Monoclinic Sc4P2Se3 from first principles

Sc4P2Se3 was built from Sc4N2Se3 (C2/m; itself a constructed crystal) by replacing N by P.

HSE06: hybrid DFT (VASP), gave the structure
r2SCAN: meta-GGA DFT (VASP), relaxed for itself
SevenNet-0: machine-learned potential, relaxed for itself
revTPSS: meta-GGA DFT (VASP), at the HSE06 geometry

Computing times, on virtual CPUs of a shared Intel Xeon server
Method | k-points | One run
HSE06 (VASP) | 3×3×3 | 6.4 min on 16 CPUs
r2SCAN (VASP) | 8×8×8 | 3.6 min on 12 CPUs
revTPSS (VASP) | 8×8×8 | 10 min on 4 CPUs
PBE0 (VASP) | 4×4×4 | 18 min on 16 CPUs
SevenNet-0 | n/a | under 1 s on 1 CPU
One run is the wall time to compute the 9-atom cell from scratch, at fixed geometry with those k-points, plus any analysis of its bands, orbitals and charges, which differs between methods. Semilocal runs correct the energies, forces and stresses of HSE06 (VASP) for a coarse k-mesh, and a single run's time leaves them out.

The formation energy's elemental references include orthorhombic P. The HSE06 k-mesh is coarse, which can put its gap about 0.1 eV off.

Monoclinic, C2/m (No. 12), with a = 12.803 Å, b = 3.870 Å, c = 9.671 Å, β = 121.6°
P 4i (0.6079, 0, 0.386)
Sc 4i (0.2091, 0, 0.323), 4i (0.4113, 0, 0.123)
Se 2a (0, 0, 0), 4i (0.7984, 0, 0.191)

Property | Method and value
Band gap (eV) | HSE06 gives 1.13, r2SCAN gives 0.73, revTPSS gives 0.52
Formation energy (eV/atom) | HSE06 gives −1.657, r2SCAN gives −1.681, SevenNet-0 gives −1.496
Volume per atom (Å³) | HSE06 gives 22.68, r2SCAN gives 22.78, SevenNet-0 gives 22.91
Bulk modulus (GPa) | SevenNet-0 gives 45
Harmonic-mean hole mass (m_e) | r2SCAN gives 0.45

In HSE06 the gap is indirect; the valence edge is mainly P p, Sc d and Se p. PBE0 typically makes a semiconductor's gap 0.5 eV too wide. The hybrid PBE0 in the program VASP disagrees on the band gap, giving 1.73 eV. PBEsol in the program VASP disagrees on the band gap, giving 0.16 eV.

At 0 K, SevenNet-0 finds no imaginary vibration in a supercell of 36 atoms.